Relaxed structures from a DFT study of an adlayer of NH on Pt(111)

They can include metastable forms and reference structures, such as a clean host or a free molecule. Learned potentials proposed many of the starting structures, and made any amorphous part.

A slab (H16N16Pt76), relaxed in rev-vdW-DF2 with the first 38 atoms held:
108
Lattice="12.1874 0 0 -6.0937 10.5546 0 0 0 22.5" pbc="T T F"
Pt 0 0 6
Pt 4.811 0.555 6
Pt 9.622 1.111 6
Pt 2.245 1.667 6
Pt 7.056 2.222 6
Pt -0.321 2.777 6
Pt 4.49 3.333 6
Pt 9.301 3.889 6
Pt 1.924 4.444 6
Pt 6.735 5 6
Pt -0.641 5.555 6
Pt 4.169 6.111 6
Pt -3.207 6.666 6
Pt 1.604 7.222 6
Pt 6.414 7.777 6
Pt -0.962 8.333 6
Pt 3.849 8.888 6
Pt -3.528 9.444 6
Pt 1.283 9.999 6
Pt 3.207 0.37 8.283
Pt 8.018 0.926 8.283
Pt 0.641 1.481 8.283
Pt 5.452 2.037 8.283
Pt 10.263 2.592 8.283
Pt 2.886 3.148 8.283
Pt 7.697 3.703 8.283
Pt 0.321 4.259 8.283
Pt 5.132 4.814 8.283
Pt -2.245 5.37 8.283
Pt 2.566 5.925 8.283
Pt 7.377 6.481 8.283
Pt 0 7.036 8.283
Pt 4.811 7.592 8.283
Pt -2.566 8.147 8.283
Pt 2.245 8.703 8.283
Pt -5.132 9.258 8.283
Pt -0.321 9.814 8.283
Pt 4.49 10.369 8.283
Pt 3.856 1.865 10.535
Pt 8.323 5.184 10.545
Pt 1.588 0.218 10.559
Pt 6.447 0.741 10.603
Pt 11.198 1.323 10.557
Pt 8.605 2.382 10.58
Pt 1.29 2.995 10.584
Pt 6.107 3.484 10.579
Pt -1.313 4.071 10.583
Pt 3.549 4.598 10.594
Pt 1.065 5.666 10.628
Pt 5.767 6.233 10.606
Pt -1.537 6.829 10.611
Pt 3.279 7.289 10.62
Pt -4.167 7.993 10.592
Pt 0.738 8.406 10.594
Pt 5.433 9.045 10.553
Pt -1.86 9.663 10.607
Pt 2.889 10.129 10.62
Pt 12.118 0.028 12.733
Pt 4.431 3.444 12.741
Pt -3.203 6.667 12.733
Pt -3.516 9.563 12.749
Pt 4.861 0.748 12.841
Pt 2.244 1.926 12.846
Pt -0.327 2.833 12.781
Pt 9.135 3.873 12.773
Pt -0.496 5.478 12.811
Pt 6.352 7.721 12.763
Pt -0.889 8.358 12.766
Pt 3.864 8.752 12.824
Pt 1.279 10.085 12.825
Pt 9.421 1.155 12.864
Pt 6.549 4.918 12.855
Pt 1.782 7.039 12.895
N 3.189 0.555 13.917
N 0.622 1.496 13.886
N 10.2 2.621 13.906
N -2.222 5.357 13.864
N 7.362 6.422 13.874
N 0.064 7.022 13.905
N -2.558 8.193 13.872
N 2.234 8.719 13.934
N -5.153 9.271 13.861
N -0.333 9.895 13.94
N 4.376 10.383 13.904
Pt 7.236 1.853 14.052
N 7.59 3.755 14.142
Pt 4.4 5.661 14.125
N 5.289 2.232 14.168
Pt 2.279 4.138 14.181
N 0.313 4.175 14.189
N 4.894 7.573 14.171
N 2.536 6.031 14.598
H 3.205 0.492 14.946
H 0.574 1.51 14.916
H 10.171 2.646 14.936
H -2.282 5.414 14.897
H 7.355 6.51 14.903
H 0.008 6.992 14.937
H -2.56 8.164 14.906
H -5.134 9.302 14.896
H 4.455 10.374 14.934
H 7.822 4.195 15.047
H 5.132 8.089 15.035
H 2.342 8.722 14.961
H -0.328 9.868 14.97
H 4.77 2.129 15.052
H -0.254 4.135 15.054
H 2.256 6.468 15.489

A slab (H16N16Pt76), relaxed in rev-vdW-DF2 with the first 38 atoms held:
108
Lattice="12.1874 0 0 -6.0937 10.5546 0 0 0 22.5" pbc="T T F"
Pt 0 0 6
Pt 4.811 0.555 6
Pt 9.622 1.111 6
Pt 2.245 1.667 6
Pt 7.056 2.222 6
Pt -0.321 2.777 6
Pt 4.49 3.333 6
Pt 9.301 3.889 6
Pt 1.924 4.444 6
Pt 6.735 5 6
Pt -0.641 5.555 6
Pt 4.169 6.111 6
Pt -3.207 6.666 6
Pt 1.604 7.222 6
Pt 6.414 7.777 6
Pt -0.962 8.333 6
Pt 3.849 8.888 6
Pt -3.528 9.444 6
Pt 1.283 9.999 6
Pt 3.207 0.37 8.283
Pt 8.018 0.926 8.283
Pt 0.641 1.481 8.283
Pt 5.452 2.037 8.283
Pt 10.263 2.592 8.283
Pt 2.886 3.148 8.283
Pt 7.697 3.703 8.283
Pt 0.321 4.259 8.283
Pt 5.132 4.814 8.283
Pt -2.245 5.37 8.283
Pt 2.566 5.925 8.283
Pt 7.377 6.481 8.283
Pt 0 7.036 8.283
Pt 4.811 7.592 8.283
Pt -2.566 8.147 8.283
Pt 2.245 8.703 8.283
Pt -5.132 9.258 8.283
Pt -0.321 9.814 8.283
Pt 4.49 10.369 8.283
Pt 1.642 0.2 10.558
Pt 6.342 0.76 10.565
Pt 11.22 1.288 10.633
Pt 3.906 1.868 10.578
Pt 8.63 2.41 10.568
Pt 1.312 2.967 10.553
Pt 6.035 3.517 10.574
Pt -1.308 4.057 10.591
Pt 3.555 4.593 10.572
Pt 8.29 5.167 10.62
Pt 0.985 5.709 10.584
Pt 5.794 6.316 10.587
Pt 3.233 7.395 10.572
Pt -4.126 7.979 10.561
Pt 0.632 8.532 10.569
Pt 5.458 9.079 10.555
Pt -1.915 9.681 10.604
Pt 2.819 10.211 10.575
Pt -1.573 6.845 10.657
Pt 2.407 1.715 12.714
Pt 9.552 1.103 12.819
Pt 6.657 2.186 12.801
Pt 9.25 3.81 12.81
Pt -0.538 5.424 12.837
Pt 4.304 6.165 12.837
Pt -3.247 6.666 12.784
Pt 1.634 7.23 12.754
Pt -0.973 8.439 12.833
Pt 3.943 8.841 12.831
Pt 1.123 10.08 12.819
Pt 0.125 0.122 12.86
Pt -0.11 2.67 12.9
Pt 2.253 4.338 12.912
Pt 6.581 4.897 12.881
Pt 6.374 7.895 12.898
Pt -3.365 9.662 12.926
N 7.827 1.021 13.918
N 10.367 2.555 13.907
N 7.548 3.558 13.927
N -2.241 5.321 13.915
N 2.674 5.999 13.916
N 7.292 6.474 13.918
N 0.017 7.03 13.881
N -2.586 8.156 13.932
N 2.252 8.761 13.881
N 4.554 10.371 13.92
N 0.587 4.136 14.009
N -5.018 9.409 14.024
N -0.37 9.826 14.247
N 5.101 4.926 14.306
Pt 4.304 0.563 14.603
Pt 4.007 3.336 14.647
N 2.749 1.792 14.745
H 7.727 0.988 14.945
H 10.268 2.561 14.934
H -2.277 5.311 14.949
H 2.663 6.015 14.945
H 7.397 6.444 14.944
H 0.089 7.02 14.912
H 2.202 8.705 14.911
H 4.497 10.376 14.948
H 7.462 3.523 14.956
H 0.535 4.178 15.037
H -2.524 8.141 14.961
H 5.437 5.492 15.099
H 0.045 9.324 15.051
H -5.038 9.439 15.051
H 1.962 1.69 15.391
N 5.233 2.048 15.722
H 4.749 1.978 16.637

A slab (H16N16Pt76), relaxed in rev-vdW-DF2 with the first 38 atoms held:
108
Lattice="12.1874 0 0 -6.0937 10.5546 0 0 0 22.5" pbc="T T F"
Pt 0 0 6
Pt 4.811 0.555 6
Pt 9.622 1.111 6
Pt 2.245 1.667 6
Pt 7.056 2.222 6
Pt -0.321 2.777 6
Pt 4.49 3.333 6
Pt 9.301 3.889 6
Pt 1.924 4.444 6
Pt 6.735 5 6
Pt -0.641 5.555 6
Pt 4.169 6.111 6
Pt -3.207 6.666 6
Pt 1.604 7.222 6
Pt 6.414 7.777 6
Pt -0.962 8.333 6
Pt 3.849 8.888 6
Pt -3.528 9.444 6
Pt 1.283 9.999 6
Pt 3.207 0.37 8.283
Pt 8.018 0.926 8.283
Pt 0.641 1.481 8.283
Pt 5.452 2.037 8.283
Pt 10.263 2.592 8.283
Pt 2.886 3.148 8.283
Pt 7.697 3.703 8.283
Pt 0.321 4.259 8.283
Pt 5.132 4.814 8.283
Pt -2.245 5.37 8.283
Pt 2.566 5.925 8.283
Pt 7.377 6.481 8.283
Pt 0 7.036 8.283
Pt 4.811 7.592 8.283
Pt -2.566 8.147 8.283
Pt 2.245 8.703 8.283
Pt -5.132 9.258 8.283
Pt -0.321 9.814 8.283
Pt 4.49 10.369 8.283
Pt 1.635 0.165 10.528
Pt 8.691 2.43 10.527
Pt 8.38 5.192 10.55
Pt -1.586 6.853 10.546
Pt 6.43 0.76 10.582
Pt 11.25 1.275 10.586
Pt 3.875 1.859 10.597
Pt 1.269 2.973 10.559
Pt 6.107 3.57 10.583
Pt -1.269 4.09 10.596
Pt 3.442 4.671 10.626
Pt 0.842 5.761 10.627
Pt 5.753 6.311 10.601
Pt 3.07 7.394 10.626
Pt -4.157 7.96 10.559
Pt 0.539 8.498 10.619
Pt 5.426 9.044 10.582
Pt -1.909 9.597 10.591
Pt 2.836 10.141 10.62
Pt 2.22 1.618 12.737
Pt 4.505 3.388 12.746
Pt -2.908 6.682 12.708
Pt 4.858 0.502 12.787
Pt 9.71 1.006 12.796
Pt 7.188 2.274 12.76
Pt -0.306 2.814 12.813
Pt 1.756 4.506 12.823
Pt 6.863 5.052 12.812
Pt 4.143 6.191 12.798
Pt 6.528 7.756 12.846
Pt 1.161 9.915 12.837
Pt 9.515 4.022 12.911
Pt 1.321 7.215 12.915
Pt 3.883 8.967 12.914
Pt -3.335 9.317 12.868
Pt 6.05 10.451 12.864
N 3.23 0.362 13.902
N 8.072 0.869 13.891
N 0.614 1.415 13.924
N 5.512 2.076 13.869
N 10.29 2.515 13.949
N 2.86 3.169 13.867
N 5.181 4.87 13.914
N 2.505 5.963 13.919
N 7.691 6.509 13.914
N 7.857 3.768 13.956
N 4.871 7.642 13.99
N 2.225 8.688 13.956
N -4.998 9.223 13.985
N 0.28 4.173 14.228
Pt -1.404 8.204 14.229
N -0.372 9.884 14.22
Pt -1.089 5.584 14.252
N 0.117 7.065 14.666
H 3.255 0.396 14.932
H 8.045 0.942 14.92
H 5.472 2.107 14.903
H 2.913 3.139 14.902
H 5.137 4.812 14.947
H 7.649 6.484 14.943
H 0.706 1.456 14.951
H 10.376 2.562 14.974
H 7.747 3.761 14.981
H 2.509 5.885 14.95
H 4.856 7.532 15.015
H 2.126 8.749 14.982
H -5.033 9.12 15.008
H 0.658 3.713 15.073
H -0.132 10.428 15.066
H 0.664 7.146 15.537

A slab (H16N16Pt76), relaxed in rev-vdW-DF2 with the first 38 atoms held:
108
Lattice="12.1874 0 0 -6.0937 10.5546 0 0 0 22.5" pbc="T T F"
Pt 0 0 6
Pt 4.811 0.555 6
Pt 9.622 1.111 6
Pt 2.245 1.667 6
Pt 7.056 2.222 6
Pt -0.321 2.777 6
Pt 4.49 3.333 6
Pt 9.301 3.889 6
Pt 1.924 4.444 6
Pt 6.735 5 6
Pt -0.641 5.555 6
Pt 4.169 6.111 6
Pt -3.207 6.666 6
Pt 1.604 7.222 6
Pt 6.414 7.777 6
Pt -0.962 8.333 6
Pt 3.849 8.888 6
Pt -3.528 9.444 6
Pt 1.283 9.999 6
Pt 3.207 0.37 8.283
Pt 8.018 0.926 8.283
Pt 0.641 1.481 8.283
Pt 5.452 2.037 8.283
Pt 10.263 2.592 8.283
Pt 2.886 3.148 8.283
Pt 7.697 3.703 8.283
Pt 0.321 4.259 8.283
Pt 5.132 4.814 8.283
Pt -2.245 5.37 8.283
Pt 2.566 5.925 8.283
Pt 7.377 6.481 8.283
Pt 0 7.036 8.283
Pt 4.811 7.592 8.283
Pt -2.566 8.147 8.283
Pt 2.245 8.703 8.283
Pt -5.132 9.258 8.283
Pt -0.321 9.814 8.283
Pt 4.49 10.369 8.283
Pt 1.591 0.188 10.546
Pt 6.408 0.756 10.54
Pt 3.555 4.636 10.538
Pt 0.972 5.764 10.536
Pt 11.196 1.334 10.607
Pt 3.839 1.886 10.557
Pt 8.62 2.365 10.637
Pt 1.266 2.98 10.561
Pt -1.332 4.068 10.578
Pt 5.683 6.262 10.643
Pt -1.647 6.818 10.568
Pt 3.239 7.393 10.553
Pt -4.267 7.902 10.627
Pt 0.675 8.548 10.575
Pt 5.439 9.113 10.568
Pt -1.943 9.614 10.617
Pt 2.937 10.211 10.575
Pt 6.007 3.488 10.667
Pt 8.226 5.103 10.693
Pt 2.205 4.508 12.687
Pt -0.898 8.281 12.75
Pt 1.379 10.088 12.749
Pt 4.809 0.647 12.768
Pt 2.413 1.864 12.828
Pt -0.295 2.828 12.823
Pt 9.309 3.752 12.842
Pt -0.527 5.544 12.791
Pt -3.23 6.614 12.778
Pt 1.861 7.139 12.803
Pt 3.924 9.025 12.818
Pt -3.61 9.448 12.755
Pt -0.071 0.15 12.898
Pt 7.002 2.198 12.868
Pt 6.445 4.955 12.915
Pt 6.222 7.738 12.865
N -0.287 9.829 13.822
N 3.188 0.387 13.872
N 0.791 1.614 13.941
N 7.643 3.711 13.925
N 0.61 4.313 13.887
N -2.189 5.322 13.903
N 7.311 6.455 13.894
N 0.189 7.018 13.912
N -2.561 8.133 13.909
N 2.294 8.735 13.868
N -5.242 9.29 13.927
Pt 9.948 0.734 14.074
N 7.998 0.909 14.187
N 5.403 1.976 14.205
N 10.371 2.627 14.2
Pt 4.045 3.404 14.176
Pt 3.747 6.05 14.197
N 4.722 7.784 14.254
N 5.241 4.869 14.649
H 3.231 0.392 14.902
H 0.565 4.365 14.916
H -2.209 5.374 14.936
H 7.331 6.502 14.927
H 0.098 6.982 14.94
H -2.569 8.102 14.943
H 2.3 8.759 14.895
H -0.299 9.796 14.855
H 0.715 1.68 14.964
H 7.649 3.626 14.954
H -5.149 9.268 14.955
H 7.498 0.739 15.078
H 5.676 1.494 15.079
H -1.634 3.107 15.099
H 5.016 8.269 15.114
H 5.793 4.902 15.519

A slab (H17N17Pt76), relaxed in rev-vdW-DF2 with the first 38 atoms held:
110
Lattice="12.1874 0 0 -6.0937 10.5546 0 0 0 22.5" pbc="T T F"
Pt 0 0 6
Pt 4.811 0.555 6
Pt 9.622 1.111 6
Pt 2.245 1.667 6
Pt 7.056 2.222 6
Pt -0.321 2.777 6
Pt 4.49 3.333 6
Pt 9.301 3.889 6
Pt 1.924 4.444 6
Pt 6.735 5 6
Pt -0.641 5.555 6
Pt 4.169 6.111 6
Pt -3.207 6.666 6
Pt 1.604 7.222 6
Pt 6.414 7.777 6
Pt -0.962 8.333 6
Pt 3.849 8.888 6
Pt -3.528 9.444 6
Pt 1.283 9.999 6
Pt 3.207 0.37 8.283
Pt 8.018 0.926 8.283
Pt 0.641 1.481 8.283
Pt 5.452 2.037 8.283
Pt 10.263 2.592 8.283
Pt 2.886 3.148 8.283
Pt 7.697 3.703 8.283
Pt 0.321 4.259 8.283
Pt 5.132 4.814 8.283
Pt -2.245 5.37 8.283
Pt 2.566 5.925 8.283
Pt 7.377 6.481 8.283
Pt 0 7.036 8.283
Pt 4.811 7.592 8.283
Pt -2.566 8.147 8.283
Pt 2.245 8.703 8.283
Pt -5.132 9.258 8.283
Pt -0.321 9.814 8.283
Pt 4.49 10.369 8.283
Pt 1.328 2.97 10.548
Pt 3.548 4.637 10.534
Pt 0.994 5.734 10.549
Pt 1.649 0.189 10.551
Pt 6.4 0.746 10.559
Pt 11.248 1.351 10.572
Pt 3.858 1.873 10.583
Pt 8.558 2.44 10.605
Pt 5.963 3.532 10.621
Pt -1.302 4.078 10.604
Pt 8.19 5.168 10.639
Pt 5.656 6.271 10.622
Pt -1.63 6.802 10.589
Pt 3.225 7.387 10.588
Pt -4.243 7.916 10.624
Pt 0.674 8.484 10.555
Pt 5.462 9.098 10.584
Pt -1.893 9.6 10.612
Pt 2.922 10.192 10.581
Pt 9.639 1.173 12.739
Pt 2.243 4.484 12.703
Pt 1.304 9.987 12.724
Pt 0.093 0.076 12.763
Pt 4.817 0.616 12.795
Pt 6.872 2.286 12.827
Pt -0.19 2.839 12.811
Pt 9.258 3.909 12.775
Pt -0.504 5.528 12.813
Pt -3.236 6.617 12.79
Pt 6.263 7.682 12.836
Pt -0.872 8.246 12.781
Pt 3.9 8.842 12.797
Pt -3.521 9.423 12.756
Pt 2.445 1.846 12.887
Pt 6.387 4.961 12.934
Pt 1.849 7.093 12.89
N 3.21 0.36 13.926
N 8.001 0.971 13.873
N 10.32 2.642 13.921
N 7.621 3.737 13.933
N 0.653 4.296 13.907
N -2.176 5.355 13.933
N 7.316 6.426 13.933
N -2.537 8.111 13.918
N 2.274 8.716 13.917
N -5.147 9.218 13.895
N -0.297 9.795 13.887
N 4.534 10.423 13.882
N 0.8 1.565 13.964
N 0.188 6.978 13.977
N 5.397 1.951 14.243
Pt 4.025 3.363 14.288
Pt 3.73 5.982 14.289
N 4.748 7.669 14.25
N 5.232 4.825 14.734
H 8.054 0.906 14.905
H 0.598 4.287 14.936
H 2.306 8.754 14.947
H -5.103 9.288 14.927
H -0.239 9.762 14.919
H 4.51 10.475 14.915
H 3.264 0.352 14.956
H 0.702 1.581 14.99
H 10.25 2.589 14.952
H 7.629 3.632 14.962
H -2.251 5.333 14.964
H 7.31 6.525 14.964
H 0.095 6.923 15.002
H -2.585 8.116 14.951
H 5.78 1.474 15.077
H 5.01 8.221 15.085
H 5.806 4.887 15.589

A slab (H17N17Pt76), relaxed in rev-vdW-DF2 with the first 38 atoms held:
110
Lattice="12.1874 0 0 -6.0937 10.5546 0 0 0 22.5" pbc="T T F"
Pt 0 0 6
Pt 4.811 0.555 6
Pt 9.622 1.111 6
Pt 2.245 1.667 6
Pt 7.056 2.222 6
Pt -0.321 2.777 6
Pt 4.49 3.333 6
Pt 9.301 3.889 6
Pt 1.924 4.444 6
Pt 6.735 5 6
Pt -0.641 5.555 6
Pt 4.169 6.111 6
Pt -3.207 6.666 6
Pt 1.604 7.222 6
Pt 6.414 7.777 6
Pt -0.962 8.333 6
Pt 3.849 8.888 6
Pt -3.528 9.444 6
Pt 1.283 9.999 6
Pt 3.207 0.37 8.283
Pt 8.018 0.926 8.283
Pt 0.641 1.481 8.283
Pt 5.452 2.037 8.283
Pt 10.263 2.592 8.283
Pt 2.886 3.148 8.283
Pt 7.697 3.703 8.283
Pt 0.321 4.259 8.283
Pt 5.132 4.814 8.283
Pt -2.245 5.37 8.283
Pt 2.566 5.925 8.283
Pt 7.377 6.481 8.283
Pt 0 7.036 8.283
Pt 4.811 7.592 8.283
Pt -2.566 8.147 8.283
Pt 2.245 8.703 8.283
Pt -5.132 9.258 8.283
Pt -0.321 9.814 8.283
Pt 4.49 10.369 8.283
Pt 1.636 0.226 10.568
Pt 6.424 0.73 10.626
Pt 11.216 1.323 10.589
Pt 3.835 1.911 10.581
Pt 8.596 2.4 10.568
Pt 1.289 3 10.583
Pt 6.035 3.563 10.58
Pt -1.308 4.065 10.603
Pt 3.488 4.673 10.568
Pt 8.306 5.216 10.555
Pt 1.018 5.675 10.552
Pt 5.737 6.298 10.578
Pt -1.531 6.808 10.629
Pt 3.245 7.319 10.552
Pt -4.158 7.996 10.614
Pt 0.686 8.459 10.567
Pt 5.463 9.063 10.575
Pt -1.867 9.627 10.616
Pt 2.911 10.089 10.602
Pt 0.015 0.022 12.74
Pt 9.556 1.085 12.731
Pt 4.77 0.686 12.815
Pt 6.933 2.299 12.823
Pt -0.294 2.844 12.832
Pt 4.244 3.653 12.774
Pt 9.185 3.925 12.768
Pt -3.193 6.674 12.761
Pt 1.879 6.846 12.802
Pt 6.353 7.736 12.823
Pt -0.843 8.285 12.823
Pt 3.881 8.654 12.834
Pt -3.483 9.542 12.801
Pt 1.309 9.885 12.799
Pt 2.229 1.971 12.884
Pt 6.447 5.088 12.883
Pt -0.438 5.462 12.851
N 4.454 10.304 13.846
N 7.948 0.923 13.914
N 0.635 1.502 13.94
N 5.235 2.32 13.906
N 10.19 2.594 13.88
N -2.174 5.368 13.869
N 7.378 6.468 13.939
N 0.237 6.945 13.927
N -2.514 8.165 13.922
N 2.27 8.453 13.921
N -5.12 9.274 13.895
N -0.332 9.87 13.927
N 3.163 0.57 13.964
N 7.529 3.804 13.961
N 0.296 4.163 14.307
N 4.903 7.572 14.293
Pt 2.26 4.206 14.471
Pt 4.29 5.709 14.466
H 8.057 0.915 14.944
H 5.28 2.261 14.935
H 10.144 2.547 14.912
H -2.251 5.372 14.9
H 2.346 8.364 14.948
H -5.125 9.34 14.926
H 4.464 10.379 14.879
H 3.259 0.519 14.99
H 0.605 1.527 14.97
H 7.557 3.717 14.989
H 7.338 6.516 14.968
H 0.301 6.868 14.956
H -2.529 8.115 14.955
H -0.278 9.829 14.958
H -0.364 4.155 15.104
H 5.102 8.203 15.09
N 2.652 5.802 15.648
H 2.961 5.389 16.551

A slab (H17N17Pt76), relaxed in rev-vdW-DF2 with the first 38 atoms held:
110
Lattice="12.1874 0 0 -6.0937 10.5546 0 0 0 22.5" pbc="T T F"
Pt 0 0 6
Pt 4.811 0.555 6
Pt 9.622 1.111 6
Pt 2.245 1.667 6
Pt 7.056 2.222 6
Pt -0.321 2.777 6
Pt 4.49 3.333 6
Pt 9.301 3.889 6
Pt 1.924 4.444 6
Pt 6.735 5 6
Pt -0.641 5.555 6
Pt 4.169 6.111 6
Pt -3.207 6.666 6
Pt 1.604 7.222 6
Pt 6.414 7.777 6
Pt -0.962 8.333 6
Pt 3.849 8.888 6
Pt -3.528 9.444 6
Pt 1.283 9.999 6
Pt 3.207 0.37 8.283
Pt 8.018 0.926 8.283
Pt 0.641 1.481 8.283
Pt 5.452 2.037 8.283
Pt 10.263 2.592 8.283
Pt 2.886 3.148 8.283
Pt 7.697 3.703 8.283
Pt 0.321 4.259 8.283
Pt 5.132 4.814 8.283
Pt -2.245 5.37 8.283
Pt 2.566 5.925 8.283
Pt 7.377 6.481 8.283
Pt 0 7.036 8.283
Pt 4.811 7.592 8.283
Pt -2.566 8.147 8.283
Pt 2.245 8.703 8.283
Pt -5.132 9.258 8.283
Pt -0.321 9.814 8.283
Pt 4.49 10.369 8.283
Pt 0.989 5.738 10.539
Pt -4.168 7.958 10.547
Pt 2.914 10.194 10.536
Pt 1.624 0.23 10.56
Pt 6.392 0.749 10.569
Pt 11.258 1.317 10.576
Pt 3.862 1.912 10.586
Pt 8.587 2.401 10.619
Pt 1.365 3.029 10.605
Pt 5.992 3.535 10.607
Pt -1.299 4.045 10.579
Pt 3.575 4.679 10.598
Pt 8.225 5.16 10.632
Pt 5.711 6.293 10.613
Pt -1.623 6.799 10.578
Pt 3.251 7.4 10.578
Pt 0.679 8.486 10.587
Pt 5.473 9.078 10.595
Pt -1.918 9.659 10.612
Pt -0.953 8.301 12.742
Pt 1.322 9.998 12.733
Pt 0.062 0.028 12.807
Pt 4.807 0.654 12.831
Pt 9.653 1.077 12.772
Pt 6.9 2.272 12.823
Pt -0.219 2.802 12.783
Pt 9.266 3.872 12.773
Pt 2.254 4.514 12.815
Pt -0.555 5.507 12.769
Pt -3.246 6.623 12.771
Pt 1.727 7.149 12.787
Pt 6.315 7.69 12.827
Pt 3.914 8.744 12.846
Pt -3.566 9.438 12.769
Pt 2.431 1.848 12.887
Pt 6.406 4.946 12.9
N 3.19 0.369 13.939
N 8.005 0.957 13.896
N 10.315 2.589 13.917
N 7.63 3.731 13.925
N 0.554 4.264 13.913
N -2.208 5.338 13.92
N 7.32 6.41 13.931
N 0.057 7.017 13.903
N -2.572 8.123 13.913
N 2.273 8.696 13.919
N -5.18 9.185 13.943
N -0.303 9.807 13.879
N 4.526 10.292 13.944
N 0.772 1.549 13.961
Pt 4.035 3.358 14.201
N 2.636 5.948 14.195
N 5.439 2 14.265
Pt 4.452 6.662 14.263
N 5.183 4.879 14.7
H 8.037 0.873 14.928
H 0.424 4.233 14.94
H 0.001 6.992 14.935
H -2.565 8.131 14.947
H 2.263 8.676 14.95
H -0.262 9.749 14.91
H 3.226 0.373 14.969
H 0.662 1.6 14.985
H 10.29 2.579 14.952
H 7.653 3.628 14.954
H -2.252 5.311 14.953
H 7.338 6.484 14.96
H -5.149 9.254 14.972
H 4.529 10.345 14.974
H 5.787 1.529 15.12
H 2.078 5.82 15.054
H 5.832 4.784 15.496

A slab (H17N17Pt76), relaxed in rev-vdW-DF2 with the first 38 atoms held:
110
Lattice="12.1874 0 0 -6.0937 10.5546 0 0 0 22.5" pbc="T T F"
Pt 0 0 6
Pt 4.811 0.555 6
Pt 9.622 1.111 6
Pt 2.245 1.667 6
Pt 7.056 2.222 6
Pt -0.321 2.777 6
Pt 4.49 3.333 6
Pt 9.301 3.889 6
Pt 1.924 4.444 6
Pt 6.735 5 6
Pt -0.641 5.555 6
Pt 4.169 6.111 6
Pt -3.207 6.666 6
Pt 1.604 7.222 6
Pt 6.414 7.777 6
Pt -0.962 8.333 6
Pt 3.849 8.888 6
Pt -3.528 9.444 6
Pt 1.283 9.999 6
Pt 3.207 0.37 8.283
Pt 8.018 0.926 8.283
Pt 0.641 1.481 8.283
Pt 5.452 2.037 8.283
Pt 10.263 2.592 8.283
Pt 2.886 3.148 8.283
Pt 7.697 3.703 8.283
Pt 0.321 4.259 8.283
Pt 5.132 4.814 8.283
Pt -2.245 5.37 8.283
Pt 2.566 5.925 8.283
Pt 7.377 6.481 8.283
Pt 0 7.036 8.283
Pt 4.811 7.592 8.283
Pt -2.566 8.147 8.283
Pt 2.245 8.703 8.283
Pt -5.132 9.258 8.283
Pt -0.321 9.814 8.283
Pt 4.49 10.369 8.283
Pt 8.674 2.407 10.532
Pt 1.643 0.159 10.581
Pt 6.434 0.75 10.571
Pt 11.26 1.319 10.582
Pt 3.867 1.886 10.592
Pt 1.287 2.977 10.559
Pt 6.078 3.543 10.566
Pt -1.281 4.097 10.572
Pt 3.51 4.663 10.592
Pt 8.283 5.188 10.62
Pt 0.99 5.75 10.563
Pt 5.689 6.28 10.591
Pt -1.618 6.83 10.576
Pt 3.201 7.376 10.601
Pt -4.238 7.928 10.586
Pt 0.64 8.507 10.561
Pt 5.439 9.043 10.57
Pt -1.917 9.586 10.592
Pt 2.927 10.164 10.62
Pt 4.823 0.552 12.749
Pt -6.074 10.525 12.746
Pt 9.662 1.181 12.782
Pt 2.252 1.669 12.752
Pt 7.093 2.272 12.754
Pt -0.283 2.841 12.823
Pt 4.475 3.449 12.804
Pt 6.594 5.038 12.849
Pt 6.306 7.672 12.847
Pt -0.914 8.277 12.835
Pt 3.879 8.781 12.817
Pt -3.509 9.342 12.809
Pt 1.301 9.99 12.759
Pt 9.338 4.008 12.856
Pt 2.001 4.548 12.875
Pt -0.716 5.55 12.882
Pt -3.158 6.564 12.87
Pt 1.708 7.142 12.875
N 3.213 0.342 13.921
N 8.04 0.952 13.914
N 0.651 1.464 13.923
N 5.462 2.067 13.891
N 2.875 3.141 13.946
N 7.708 3.764 13.946
N -5.15 9.201 13.932
N -0.303 9.82 13.942
N 4.5 10.365 13.907
N 10.278 2.683 13.996
N 0.365 4.328 13.999
N 7.399 6.448 13.975
N 0.069 6.978 14.004
N -2.53 8.05 14.012
N 2.25 8.701 13.951
Pt 3.61 6.045 14.19
N 5.087 4.772 14.252
N 4.772 7.612 14.251
H 8.041 0.979 14.948
H 5.497 2.014 14.925
H 4.564 10.416 14.94
H 3.25 0.385 14.955
H 0.69 1.444 14.957
H 10.298 2.596 15.024
H 2.925 3.106 14.974
H 7.67 3.654 14.972
H 0.348 4.255 15.025
H 7.303 6.448 15
H 0.037 7.04 15.03
H -2.55 8.138 15.04
H 2.285 8.745 14.979
H -5.139 9.281 14.963
H -0.285 9.846 14.975
H 5.396 4.286 15.111
H 4.977 8.146 15.114
